Relaxed point defects in Ba8Bi4O17 (Cm)

Each is one defect in a periodic cell, named by the atoms that it adds and removes. Nearby atoms may have rearranged, and its site needn't be the most stable one. Unless it was free, the lattice is the bulk crystal's, which may come from another functional.

Cs in place of one Ba atom (Ba15Bi8CsO34, charge +1), loosely relaxed in r2SCAN:
58
Lattice="-1.8864 -8.8016 5.9934 -1.8864 8.8016 5.9934 -9.9025 4.4008 -0.0388" pbc="T T T"
Ba -0.179 0.166 0.154
Ba -6.649 2.317 1.027
O -1.983 -0.217 1.766
Bi -3.998 -0.056 2.012
O -4.203 1.991 1.98
O -8.472 4.194 2.044
O -6.262 -0.02 2.624
O -5.749 4.299 3.128
Ba -10.576 2.317 3.174
Cs -10.729 6.565 3.213
O -2.13 -4.391 4.023
O -7.899 -2.144 4.05
Bi -7.864 -0.02 3.981
O -7.83 2.092 4.047
Bi -7.685 4.381 3.956
O -7.65 6.506 3.957
Bi -7.818 8.766 3.976
O -3.689 -0.029 4.087
O -2.363 4.918 4.17
Ba -4.902 6.614 4.725
Ba -5.044 -2.17 4.795
Ba -5.052 2.118 4.791
O -9.537 4.251 4.929
O -9.516 -0.006 5.485
O -9.696 8.778 5.613
O -6.603 -0.022 5.765
O -6.787 4.294 5.833
O -6.907 -4.339 5.875
Ba -2 0.071 5.93
O -6.496 8.772 5.868
Bi -11.625 0.033 6.003
Bi -11.691 8.913 6.092
O -2.918 -6.023 6.339
O -2.728 -2.581 6.311
O -2.769 2.728 6.381
O -2.957 6.089 6.711
Ba -8.518 -2.307 7.039
Ba -8.539 2.322 7.008
Ba -8.576 6.437 6.987
O -3.805 0.043 7.638
Ba -5.263 4.454 7.835
Ba -5.252 -4.472 7.867
O -5.995 -2.046 7.863
O -6.021 2.045 7.919
Bi -5.831 0.001 8.009
O -10.978 0.145 8.003
O -10.478 4.513 8.04
O -6.234 6.724 8.045
O -11.153 8.801 8.324
O -7.932 0.004 8.685
Ba -12.497 2.393 8.975
Ba -12.53 6.475 9.022
O -7.737 4.391 9.126
O -5.352 -0.009 10.049
O -9.745 2.257 10.015
Bi -9.661 4.394 9.965
Ba -6.944 2.124 10.69
O -11.619 4.453 10.754

Cs in place of one Ba atom (Ba15Bi8CsO34, charge -1), loosely relaxed in r2SCAN:
58
Lattice="-1.8864 -8.8016 5.9934 -1.8864 8.8016 5.9934 -9.9025 4.4008 -0.0388" pbc="T T T"
Ba -0.211 0.097 0.116
Ba -6.652 2.279 1.037
O -1.88 0.043 2
O -8.564 4.906 2.016
Bi -3.962 -0.007 2.077
O -4.286 2.02 2.238
O -6.154 -0.207 2.584
O -5.876 4.334 2.984
Ba -10.672 2.223 3.123
Ba -10.484 6.571 3.164
O -7.895 2.256 3.556
Bi -7.876 -0.042 3.919
Bi -7.761 4.403 3.898
Bi -7.732 8.744 4.042
O -2.395 -4.68 4.121
O -2.199 4.589 4.119
O -7.933 -2.28 4.249
O -3.744 -0.063 4.166
O -7.842 6.519 4.285
O -9.717 4.248 4.694
Ba -5.067 -2.153 4.84
Ba -5.163 2.127 4.763
Cs -4.815 6.542 4.867
O -9.741 0.107 5.444
O -9.707 8.33 5.55
O -6.967 4.104 5.823
O -6.904 -4.569 5.859
O -6.575 0.08 5.894
Ba -2.024 0.144 5.944
O -6.5 9.061 5.966
Bi -11.723 -0.019 6.083
Bi -11.63 8.785 6.101
O -2.61 -2.519 6.275
O -3.119 2.864 6.423
O -2.135 6.358 6.542
O -3.156 -5.941 6.641
Ba -8.44 -2.329 7.027
Ba -8.644 2.201 7.034
Ba -8.439 6.363 7.021
O -5.809 -2.052 7.71
O -3.775 0.075 7.678
Ba -5.305 4.334 7.785
Ba -5.32 -4.493 7.907
Bi -5.831 0.006 7.976
O -6.193 2.047 7.986
O -10.467 4.6 8.001
O -5.875 6.73 7.96
O -11.081 -0.024 8.14
O -11.25 8.582 8.205
O -7.959 -0.15 8.62
Ba -12.548 2.349 8.983
O -7.711 4.529 9.134
Ba -12.558 6.403 9.071
O -9.679 2.254 9.716
Bi -9.668 4.389 9.939
O -5.306 0.169 9.995
Ba -6.885 2.255 10.646
O -11.644 4.259 10.726

Cs in place of one Ba atom (Ba15Bi8CsO34, atomic moments summing to 0.9 μB), loosely relaxed in r2SCAN:
58
Lattice="-1.8864 -8.8016 5.9934 -1.8864 8.8016 5.9934 -9.9025 4.4008 -0.0388" pbc="T T T"
Ba -6.789 2.375 0.994
O -4.073 2.008 1.57
O -1.793 -0.069 1.781
Bi -3.829 0.006 2.008
O -8.706 4.445 1.979
O -5.972 0.039 2.479
O -5.952 4.215 2.899
Ba -10.544 2.307 3.01
Ba -10.537 6.446 3.031
O -7.879 2.221 3.781
Bi -7.836 4.363 3.897
O -7.846 6.488 3.947
O -7.807 -2.238 4.045
Bi -7.738 0.011 3.979
O -3.472 0.089 4.048
O -2.541 -4.01 4.105
O -2.403 3.956 4.185
Ba -4.962 -2.191 4.645
Ba -4.977 2.261 4.566
O -9.806 4.309 4.819
Cs -4.794 6.189 4.867
O -5.598 8.868 5.131
O -9.601 -0.027 5.24
O -9.637 8.423 5.497
O -6.769 -4.346 5.8
O -6.956 4.185 5.797
O -6.121 0.175 5.888
Bi -11.653 0.245 6.078
Bi -11.591 8.609 6.102
O -1.949 6.248 6.161
O -2.543 -6.098 6.266
Ba -2.426 0.006 6.339
O -3.138 2.787 6.746
O -3.213 -2.641 6.763
Ba -8.609 -2.46 6.984
Ba -8.642 2.391 6.982
Ba -8.547 6.352 6.955
Ba -5.337 4.315 7.799
O -6.006 6.783 7.761
Ba -5.294 -4.31 7.883
O -6.149 -2.003 7.937
Bi -6.037 0.03 8.034
O -10.509 4.481 8.019
O -8.222 -0.046 8.172
O -6.279 2.061 8.241
O -11.075 8.683 8.195
O -11.172 0.046 8.338
O -3.997 0.064 8.611
O -7.741 4.525 8.998
Ba -12.449 2.172 9.357
Ba -12.435 6.688 9.354
Bi -9.585 -0.058 9.839
O -9.686 2.274 9.938
Bi -9.637 4.425 9.931
O -6.195 0.067 10.378
Ba -6.82 2.587 10.831
O -11.509 4.415 10.888
Ba -4.003 0.066 11.823

One O vacancy (Ba24Bi12O50), relaxed in HSE06:
86
Lattice="1.9098 -8.7908 -5.9879 -6.1038 -4.3954 -11.9824 11.8332 4.3954 -5.9811" pbc="T T T"
Ba 6.719 -6.792 -21.113
O 4.581 -8.548 -20.136
O 5.288 -5.059 -19.738
Ba 2.797 -6.458 -19.277
O 6.933 -2.866 -18.503
O 1.63 -8.776 -18.164
Bi 5.662 -4.343 -17.854
Ba 5.461 -8.544 -17.782
O 4.442 -5.912 -17.197
O 4.337 -2.954 -17.191
Ba -0.994 -11.581 -16.931
Ba 8.897 -6.825 -16.879
O 7.073 -4.908 -16.458
O -0.658 -8.95 -16.133
Ba 2.288 -4.494 -15.98
Bi 1.672 -8.932 -15.913
O 1.696 -1.915 -15.946
O 6.761 -0.067 -15.897
O 3.749 -8.943 -15.771
O 1.437 -6.914 -15.84
O -3.641 -9.036 -15.461
Ba 5.168 -6.726 -14.753
Ba 4.608 -1.782 -14.76
O -0.029 -4.292 -14.683
O 9.592 -4.219 -14.694
Bi -1.893 -8.971 -14.433
O -1.784 -11.162 -14.297
O -1.978 -6.505 -14.317
O 4.179 -4.306 -14.068
Bi -1.996 -4.394 -14.007
Bi 7.646 -0.053 -13.992
Bi 7.698 -4.375 -13.936
O 1.45 -9.025 -13.846
O 7.713 -6.633 -13.758
O 7.228 -2.119 -13.771
O -3.96 -4.243 -13.325
Ba 0.552 -6.596 -13.173
O 5.795 0.514 -13.171
Ba 0.765 -2.429 -12.872
Ba 10.392 -2.239 -12.797
O 4.372 -6.386 -12.089
O -1.318 -4.609 -12.061
Bi 3.86 -4.387 -12.051
O 3.557 -2.316 -12.084
O 8.534 -0.016 -12.109
O 8.562 -4.33 -11.891
O 1.891 -4.731 -11.753
O -0.488 -10.349 -10.981
O 11.496 -4.1 -11.027
O -0.466 -7.336 -10.892
Ba -2.976 -6.749 -10.831
Ba 6.969 -6.619 -10.788
Ba 6.936 -2.096 -10.824
O 4.981 -4.161 -10.357
O 2.172 -8.874 -10.336
O -0.375 -2.184 -10.171
Bi 9.719 -4.283 -9.971
O 9.472 -2.243 -10.009
O 5.283 0.047 -9.895
Ba 10.157 0.397 -9.861
Ba 0.159 -4.888 -9.814
Bi 0.224 -8.867 -9.717
Ba 3.342 -6.798 -9.169
O 7.716 -4.398 -9.091
Ba 3.397 -2.233 -9.026
O -2.294 -4.827 -8.876
O 7.941 0.327 -8.719
O 10.493 2.763 -8.368
O 2.2 -4.388 -8.272
O 0.696 -7.454 -8.243
O 6.225 -2.091 -8.035
Bi 6.04 0.03 -7.939
O 6.07 -6.603 -7.82
Bi 6.22 -4.397 -7.687
Ba -1.295 -2.554 -7.178
O 4.136 -0.214 -7.237
Ba 8.426 2.372 -6.799
Ba 1.784 -0.146 -6.318
Ba 11.716 3.906 -6.28
Bi 2.142 -4.576 -6.175
O 6.879 0.045 -6.038
O 0.09 -4.514 -5.898
O 2.524 -2.594 -5.877
Ba 5.086 -1.826 -4.976
O 3.413 0.189 -3.978
Ba 1.54 -2.173 -3.073
